Relaxed structures from a DFT study of these cases:
- the etch reaction HfO2(s) + 4 CH3COOH(g) → Hf(CH3COO)4(g) + 2 H2O(g) of bulk HfO2 (P21/c)
- a top Hf atom (originally bonded to 6 O) carrying 4 CH3COO (the surface has 4 H on its O atoms) on bare monoclinic HfO2(-111)
- a top Hf atom (originally bonded to 6 O) carrying 3 CH3COO (the surface has 3 H on its O atoms) on bare monoclinic HfO2(-111)
- the reaction Hf* + 4 CH3COOH(g) → Hf vacancy holding 4 H + Hf(CH3COO)4(g) at a top Hf atom (originally bonded to 6 O) on bare monoclinic HfO2(-111)
- the reaction Hf(CH3COO)3* + CH3COOH(g) → Hf(CH3COO)4* + H* (on O) at a top Hf atom (originally bonded to 6 O) on bare monoclinic HfO2(-111)
- the reaction Hf(CH3COO)4* + 4 H* (on O) → Hf vacancy holding 4 H + Hf(CH3COO)4(g) at a top Hf atom (originally bonded to 6 O) on bare monoclinic HfO2(-111)

They can include metastable forms and reference structures, such as a clean host or a free molecule. Learned potentials proposed many of the starting structures, and made any amorphous part.

A slab (8 C, 16 H, 36 Hf and 80 O atoms), relaxed in r2SCAN+rVV10 with the first 36 atoms held:
140
Lattice="11.8704 0 0 -4.9449 11.0328 0 0 0 27.5" pbc="T T F"
O 7.925 3.174 6
O 2.319 6.852 6
O -3.286 10.529 6
O 10.59 0.415 6.448
O 4.985 4.093 6.448
O -0.62 7.771 6.448
O 4.385 0.5 6.553
O -1.22 4.177 6.553
O 5.045 7.855 6.553
O 8.164 0.628 6.949
Hf 9.442 2.306 6.904
O 2.559 4.306 6.949
Hf 3.837 5.984 6.904
O -3.046 7.983 6.949
Hf -1.768 9.662 6.904
O 1.771 1.988 7.136
O 8.036 5.665 7.136
O 2.431 9.343 7.136
Hf 3.791 2.556 7.16
Hf -1.815 6.234 7.16
Hf 4.451 9.911 7.16
Hf 6.25 0.095 7.445
Hf 0.579 0.316 7.425
Hf 0.645 3.773 7.445
Hf 6.844 3.994 7.425
Hf 6.91 7.45 7.445
Hf 1.239 7.671 7.425
O 5.826 2.099 7.943
O 0.221 5.776 7.943
O 6.486 9.454 7.943
O -0.571 2.208 8.154
O 5.695 5.886 8.154
O 0.089 9.564 8.154
O 8.513 3.061 8.492
O 2.908 6.738 8.492
O -2.697 10.416 8.492
O 3.73 2.894 9.12
O -1.857 6.582 9.138
O 4.389 10.245 9.128
O 6.641 0.175 9.493
O 1.022 3.851 9.499
O 7.305 7.541 9.503
O 0.231 0.266 9.707
O 6.482 3.942 9.749
O 0.896 7.626 9.739
Hf 5.501 2.017 10.037
Hf 6.157 9.375 10.02
Hf -0.149 5.71 10.071
O 4.204 0.432 10.165
Hf -0.298 2.232 10.243
O -1.385 4.09 10.232
O 4.882 7.78 10.211
Hf 5.978 5.93 10.299
Hf 0.388 9.602 10.26
Hf 8.524 3.51 10.515
Hf 2.94 7.215 10.495
Hf -2.674 10.887 10.485
O 9.638 1.676 10.56
O 4.033 5.34 10.58
O -1.543 9.044 10.598
Hf 2.759 3.757 10.71
Hf 8.359 0.105 10.763
Hf -2.808 7.461 10.756
O 8.049 5.525 11.004
O 1.716 1.835 11.063
O 2.444 9.189 11.07
O 7.211 1.919 11.291
O 1.623 5.604 11.273
O -3.979 9.301 11.276
O 4.444 2.821 11.613
O 5.189 10.271 11.593
O -1.092 6.526 11.701
O 0.476 10.207 12.232
O -0.285 2.569 12.328
O 6.009 6.333 12.321
O 8.791 3.601 12.636
O 3.296 7.225 12.637
O -2.417 10.966 12.621
H -1.098 2.923 12.726
O 2.381 3.671 12.808
O -3.168 7.379 12.809
O 8.074 0.07 12.858
Hf 7.734 5.395 13.15
Hf 1.447 1.72 13.281
Hf 2.05 5.684 13.301
Hf 2.077 9.17 13.318
O 6.396 3.851 13.4
Hf -3.578 9.338 13.394
Hf 7.649 2.086 13.466
O 0.908 7.48 13.476
Hf 4.455 3.239 13.554
Hf 5.169 10.465 13.555
O 6.319 8.722 13.664
O 0.26 0.065 13.79
Hf -1.122 7.003 13.761
Hf -0.487 10.888 13.806
O 5.707 1.542 13.876
Hf 5.02 7.146 13.958
O -1.57 9.016 14.017
O 0.211 5.232 14.136
O 3.875 5.211 14.196
O 9.59 1.332 14.31
O 3.25 1.684 14.334
O 3.912 9.042 14.279
H 0.065 4.303 14.436
O 9.228 5.754 14.61
H 10.249 1.905 14.733
O 6.717 6.174 14.804
O 0.99 9.987 14.752
O 0.499 2.657 14.868
O 7.837 2.915 15.444
O -3.672 8.559 15.539
H 0.896 2.617 15.742
O -0.8 7.164 15.929
O 4.583 7.195 16.09
Hf 8.115 6.305 16.233
H -2.91 10.971 16.158
C 7.374 3.27 16.549
C -3.105 8.886 16.651
H -1.424 10.114 16.663
H 6.264 1.456 16.771
H 1.312 6.005 16.799
C -0.808 6.266 16.824
C -2.499 10.231 16.845
O 7.538 4.439 17.018
O -1.858 5.675 17.196
C 5.14 6.978 17.194
C 6.624 2.279 17.386
O 6.391 6.919 17.38
C 0.487 5.941 17.508
O -3.052 8.013 17.542
H 5.812 2.768 17.921
H -2.626 10.553 17.877
H 0.443 4.964 17.983
H 7.314 1.877 18.133
H 3.824 5.766 18.314
H 0.658 6.697 18.279
C 4.246 6.772 18.384
H 3.416 7.476 18.352
H 4.802 6.857 19.314

A molecule (8 C, 12 H, 1 Hf and 8 O atoms), relaxed in r2SCAN+rVV10:
29
pbc="F F F"
Hf 0.003 -0.009 0.005
O -1.116 0.737 -1.732
C -1.164 1.901 -1.235
C -1.876 3.013 -1.923
O -0.599 2.091 -0.103
H -1.361 3.955 -1.748
H -2.875 3.094 -1.488
H -1.975 2.804 -2.985
O -0.54 0.213 2.124
C -1.696 -0.253 1.904
C -2.694 -0.424 2.995
O -1.985 -0.589 0.704
H -2.853 -1.492 3.154
H -3.648 0 2.685
H -2.344 0.035 3.914
O 1.733 0.371 -1.281
C 2.404 0.827 -0.293
C 3.783 1.355 -0.487
O 1.847 0.839 0.845
H 3.704 2.41 -0.759
H 4.278 0.833 -1.302
H 4.351 1.283 0.437
O 0.871 -1.896 0.701
C 0.475 -2.498 -0.355
C 0.792 -3.935 -0.583
O -0.173 -1.826 -1.211
H 1.662 -3.987 -1.242
H 1.032 -4.43 0.353
H -0.037 -4.423 -1.092

A slab (4 H, 35 Hf and 72 O atoms), relaxed in r2SCAN+rVV10 with the first 36 atoms held:
111
Lattice="11.8704 0 0 -4.9449 11.0328 0 0 0 27.5" pbc="T T F"
O 7.925 3.174 6
O 2.319 6.852 6
O -3.286 10.529 6
O 10.59 0.415 6.448
O 4.985 4.093 6.448
O -0.62 7.771 6.448
O 4.385 0.5 6.553
O -1.22 4.177 6.553
O 5.045 7.855 6.553
O 8.164 0.628 6.949
Hf 9.442 2.306 6.904
O 2.559 4.306 6.949
Hf 3.837 5.984 6.904
O -3.046 7.983 6.949
Hf -1.768 9.662 6.904
O 1.771 1.988 7.136
O 8.036 5.665 7.136
O 2.431 9.343 7.136
Hf 3.791 2.556 7.16
Hf -1.815 6.234 7.16
Hf 4.451 9.911 7.16
Hf 6.25 0.095 7.445
Hf 0.579 0.316 7.425
Hf 0.645 3.773 7.445
Hf 6.844 3.994 7.425
Hf 6.91 7.45 7.445
Hf 1.239 7.671 7.425
O 5.826 2.099 7.943
O 0.221 5.776 7.943
O 6.486 9.454 7.943
O -0.571 2.208 8.154
O 5.695 5.886 8.154
O 0.089 9.564 8.154
O 8.513 3.061 8.492
O 2.908 6.738 8.492
O -2.697 10.416 8.492
O 3.732 2.894 9.138
O -1.866 6.56 9.132
O 4.394 10.237 9.125
O 6.628 0.173 9.489
O 1.037 3.859 9.501
O 7.292 7.537 9.504
O 0.236 0.276 9.715
O 6.49 3.947 9.74
O 0.872 7.606 9.729
Hf 5.502 2.023 10.04
Hf 6.135 9.389 10.037
Hf -0.133 5.696 10.054
O 4.212 0.443 10.207
O -1.384 4.09 10.222
O 4.88 7.779 10.232
Hf -0.29 2.238 10.257
Hf 5.984 5.92 10.286
Hf 0.375 9.591 10.265
Hf 8.531 3.522 10.515
Hf 2.922 7.207 10.483
Hf -2.672 10.904 10.491
O 9.649 1.671 10.578
O 4.036 5.35 10.573
O -1.571 9.038 10.574
Hf 8.364 0.084 10.738
Hf -2.834 7.449 10.73
Hf 2.772 3.76 10.753
O 8.046 5.52 11.04
O 2.41 9.173 11.017
O 1.744 1.854 11.076
O 7.223 1.902 11.27
O 1.615 5.587 11.298
O -3.994 9.315 11.265
O 5.182 10.255 11.64
O 4.541 2.917 11.658
O -1.108 6.533 11.67
O -0.251 2.627 12.318
O 6.029 6.321 12.328
O 0.38 10.079 12.264
O 8.71 3.578 12.607
O 3.27 7.238 12.6
O -2.406 10.951 12.629
H -1.044 2.933 12.785
O -3.222 7.397 12.773
O 3.045 10.996 12.766
O 2.436 3.693 12.87
Hf 1.447 1.756 13.346
Hf 7.819 5.374 13.277
Hf 2.044 9.146 13.315
Hf -3.627 9.367 13.322
Hf 7.681 1.988 13.406
Hf 2.057 5.693 13.35
O 0.888 7.467 13.488
Hf 4.528 3.207 13.626
Hf 5.077 10.571 13.64
O 0.212 0.121 13.725
Hf -1.186 6.957 13.651
O 5.714 1.463 13.77
Hf 5.02 7.181 13.803
O 6.365 8.763 13.844
O 6.524 3.802 13.886
Hf -0.524 10.844 13.852
O -1.758 8.963 14.208
O 3.311 1.685 14.321
O 0.253 5.31 14.263
O 3.91 5.33 14.254
O 3.906 9 14.307
O 9.311 1.291 14.37
O -2.443 5.641 14.392
H 0.074 4.395 14.576
O 0.97 9.943 14.757
O 0.586 2.653 14.918
O 6.562 6.277 14.917
H -0.249 2.293 15.24
H 6.34 5.53 15.48

A slab (4 H, 35 Hf and 72 O atoms), relaxed in r2SCAN+rVV10 with the first 36 atoms held:
111
Lattice="11.8704 0 0 -4.9449 11.0328 0 0 0 27.5" pbc="T T F"
O 7.925 3.174 6
O 2.319 6.852 6
O -3.286 10.529 6
O 10.59 0.415 6.448
O 4.985 4.093 6.448
O -0.62 7.771 6.448
O 4.385 0.5 6.553
O -1.22 4.177 6.553
O 5.045 7.855 6.553
O 8.164 0.628 6.949
Hf 9.442 2.306 6.904
O 2.559 4.306 6.949
Hf 3.837 5.984 6.904
O -3.046 7.983 6.949
Hf -1.768 9.662 6.904
O 1.771 1.988 7.136
O 8.036 5.665 7.136
O 2.431 9.343 7.136
Hf 3.791 2.556 7.16
Hf -1.815 6.234 7.16
Hf 4.451 9.911 7.16
Hf 6.25 0.095 7.445
Hf 0.579 0.316 7.425
Hf 0.645 3.773 7.445
Hf 6.844 3.994 7.425
Hf 6.91 7.45 7.445
Hf 1.239 7.671 7.425
O 5.826 2.099 7.943
O 0.221 5.776 7.943
O 6.486 9.454 7.943
O -0.571 2.208 8.154
O 5.695 5.886 8.154
O 0.089 9.564 8.154
O 8.513 3.061 8.492
O 2.908 6.738 8.492
O -2.697 10.416 8.492
O 3.725 2.884 9.134
O -1.857 6.57 9.128
O 4.395 10.248 9.13
O 6.635 0.178 9.495
O 1.03 3.853 9.498
O 7.297 7.543 9.497
O 0.229 0.273 9.711
O 6.485 3.935 9.748
O 0.887 7.619 9.738
Hf 5.487 2.024 10.034
Hf 6.146 9.375 10.021
Hf -0.129 5.702 10.051
O 4.21 0.436 10.202
O -1.385 4.092 10.222
O 4.881 7.781 10.205
Hf -0.301 2.236 10.254
Hf 5.992 5.915 10.285
Hf 0.375 9.593 10.273
Hf 8.531 3.547 10.535
Hf 2.936 7.214 10.497
Hf -2.673 10.898 10.483
O 9.642 1.668 10.595
O 4.034 5.347 10.567
O -1.566 9.038 10.586
Hf 2.767 3.767 10.741
Hf -2.834 7.432 10.734
Hf 8.368 0.078 10.751
O 8.05 5.528 11.012
O 1.722 1.845 11.077
O 2.426 9.195 11.05
O 7.198 1.892 11.29
O 1.612 5.589 11.284
O -3.988 9.316 11.259
O 4.51 2.897 11.648
O 5.183 10.226 11.63
O -1.098 6.532 11.666
O -0.263 2.644 12.329
O 6.017 6.332 12.293
O 0.401 10.086 12.275
O 8.723 3.557 12.627
O 3.255 7.237 12.601
O -2.403 10.964 12.624
H -1.064 3.012 12.735
O 8.067 0.01 12.845
O 2.414 3.686 12.838
O -3.205 7.406 12.777
Hf 1.444 1.751 13.312
Hf 7.594 2.039 13.34
Hf 2.054 5.703 13.33
Hf 2.072 9.132 13.331
Hf -3.601 9.369 13.313
Hf 7.746 5.45 13.402
O 0.893 7.481 13.521
Hf 4.473 3.222 13.62
Hf 5.135 10.47 13.603
O 0.216 0.119 13.725
Hf -1.185 6.95 13.652
O 5.673 1.465 13.771
O 6.473 3.773 13.763
O 6.369 8.792 13.787
Hf 5.101 7.097 13.876
Hf -0.517 10.828 13.864
O 0.244 5.312 14.24
O 3.875 5.275 14.232
O -1.75 8.978 14.217
O 3.93 8.985 14.33
O 9.39 1.35 14.429
O 3.259 1.689 14.351
O -2.415 5.647 14.415
H 0.032 4.402 14.538
H 10.057 1.951 14.796
O 6.589 6.267 14.803
O 0.987 9.952 14.766
O 0.511 2.67 14.882
H 0.864 2.585 15.771

A slab (4 H, 35 Hf and 72 O atoms), relaxed in r2SCAN+rVV10 with the first 36 atoms held:
111
Lattice="11.8704 0 0 -4.9449 11.0328 0 0 0 27.5" pbc="T T F"
O 7.925 3.174 6
O 2.319 6.852 6
O -3.286 10.529 6
O 10.59 0.415 6.448
O 4.985 4.093 6.448
O -0.62 7.771 6.448
O 4.385 0.5 6.553
O -1.22 4.177 6.553
O 5.045 7.855 6.553
O 8.164 0.628 6.949
Hf 9.442 2.306 6.904
O 2.559 4.306 6.949
Hf 3.837 5.984 6.904
O -3.046 7.983 6.949
Hf -1.768 9.662 6.904
O 1.771 1.988 7.136
O 8.036 5.665 7.136
O 2.431 9.343 7.136
Hf 3.791 2.556 7.16
Hf -1.815 6.234 7.16
Hf 4.451 9.911 7.16
Hf 6.25 0.095 7.445
Hf 0.579 0.316 7.425
Hf 0.645 3.773 7.445
Hf 6.844 3.994 7.425
Hf 6.91 7.45 7.445
Hf 1.239 7.671 7.425
O 5.826 2.099 7.943
O 0.221 5.776 7.943
O 6.486 9.454 7.943
O -0.571 2.208 8.154
O 5.695 5.886 8.154
O 0.089 9.564 8.154
O 8.513 3.061 8.492
O 2.908 6.738 8.492
O -2.697 10.416 8.492
O 3.754 2.915 9.126
O -1.869 6.552 9.134
O 4.385 10.22 9.137
O 6.642 0.17 9.493
O 1.022 3.873 9.51
O 7.291 7.537 9.499
O 0.227 0.263 9.736
O 6.497 3.942 9.744
O 0.884 7.614 9.731
Hf 5.485 2.025 10.032
Hf 6.151 9.384 10.022
Hf -0.133 5.692 10.05
O 4.225 0.431 10.198
Hf -0.287 2.234 10.345
O -1.381 4.091 10.272
Hf 5.98 5.911 10.281
O 4.885 7.78 10.255
Hf 0.375 9.592 10.268
O 9.605 1.659 10.545
Hf 8.544 3.518 10.509
Hf 2.926 7.207 10.484
Hf -2.672 10.905 10.478
O 4.031 5.36 10.563
O -1.565 9.032 10.579
Hf 2.762 3.755 10.735
Hf -2.833 7.443 10.73
Hf 8.365 0.075 10.752
O 1.86 1.848 10.974
O 8.041 5.529 11.039
O 2.407 9.181 11.071
O 7.192 1.885 11.292
O 1.606 5.599 11.298
O -3.992 9.299 11.266
O 4.538 2.931 11.649
O 5.188 10.239 11.643
O -1.105 6.543 11.674
O -0.252 2.356 12.313
O 5.995 6.26 12.34
O 0.367 10.072 12.279
O 8.626 3.59 12.614
O 3.242 7.219 12.61
O -2.462 10.956 12.631
O 2.405 3.68 12.846
O -3.233 7.379 12.778
O 8.05 0.002 12.852
Hf 1.323 1.735 13.304
Hf 7.579 2.028 13.344
Hf 7.786 5.374 13.282
Hf 2.016 5.677 13.341
Hf 2.015 9.153 13.34
Hf -3.623 9.349 13.32
Hf 4.452 3.195 13.62
O 0.878 7.47 13.554
Hf 5.13 10.473 13.607
O 5.669 1.457 13.703
Hf -1.207 6.935 13.652
O 6.329 8.707 13.747
Hf 4.976 7.131 13.796
O 0.207 0.029 13.873
O 6.473 3.786 13.919
Hf -0.568 10.849 13.854
O 0.191 5.286 14.216
O -1.766 8.96 14.205
O 3.29 1.677 14.348
O 3.855 5.304 14.27
O 3.903 8.981 14.317
O 9.379 1.364 14.407
O -2.483 5.642 14.413
H -0.033 4.368 14.483
H 10.077 2.002 14.626
O 0.947 9.982 14.772
O 0.55 2.673 14.927
O 6.518 6.267 14.936
H 6.301 5.504 15.481
H 0.97 2.609 15.788
